Relaxed point defects in Cu3Ge (Pmmn)

Each is one defect in a periodic cell, named by the atoms that it adds and removes. Nearby atoms may have rearranged, and its site needn't be the most stable one. Unless it was free, the lattice is the bulk crystal's, which may come from another functional.

Ca in place of one Ge atom (CaCu48Ge15), relaxed in r2SCAN:
64
Lattice="8.3457 -5.2371 0 8.3457 5.2371 0 0 5.2371 9.0547" pbc="T T T"
Ca 9.393 -1.307 0.667
Cu 5.22 1.312 0.725
Cu 13.566 1.312 0.724
Cu 9.393 -4.048 0.771
Ge 5.225 -1.307 0.799
Ge 13.561 -1.307 0.797
Cu 9.393 1.433 0.771
Ge 9.393 3.93 0.799
Cu 3.144 -0.027 1.539
Cu 7.296 2.65 1.54
Cu 11.49 2.65 1.539
Cu 7.296 5.21 1.539
Cu 7.218 -2.68 1.579
Cu 7.218 0.066 1.579
Cu 11.568 0.066 1.578
Cu 3.222 2.558 1.578
Cu 9.393 -2.68 3.044
Cu 5.183 0.011 3.031
Cu 13.602 0.011 3.03
Cu 9.393 0.066 3.044
Cu 5.257 2.612 3.03
Cu 9.393 2.627 3.014
Cu 13.529 2.612 3.031
Cu 9.393 5.234 3.014
Cu 7.345 -1.307 3.72
Cu 3.096 3.93 3.719
Ge 3.137 1.312 3.766
Ge 7.303 1.312 3.766
Ge 11.482 1.311 3.765
Cu 7.314 3.93 3.804
Cu 11.472 3.93 3.803
Ge 7.303 6.549 3.766
Cu 9.393 1.304 5.245
Cu 9.393 6.555 5.245
Ge 9.393 -1.307 5.325
Cu 5.22 1.311 5.278
Cu 13.566 1.311 5.278
Ge 5.184 3.93 5.333
Ge 9.393 3.93 5.293
Ge 13.602 3.93 5.333
Cu 7.266 2.611 6.036
Cu 11.52 2.611 6.035
Cu 7.266 5.249 6.036
Cu 11.52 5.249 6.035
Cu 7.342 -0.01 6.056
Cu 3.098 2.633 6.056
Cu 3.098 5.227 6.056
Cu 7.342 7.87 6.056
Cu 9.393 2.542 7.377
Cu 9.393 5.317 7.377
Cu 9.393 -0.006 7.536
Cu 5.121 2.584 7.527
Cu 13.664 2.584 7.527
Cu 5.121 5.276 7.527
Cu 13.664 5.276 7.527
Cu 9.393 7.866 7.536
Cu 7.142 3.93 8.191
Cu 11.643 3.93 8.191
Ge 7.351 1.409 8.325
Cu 3.105 3.93 8.331
Ge 7.351 6.451 8.324
Ge 11.434 6.452 8.324
Ge 3.088 6.645 8.324
Cu 7.335 9.167 8.331
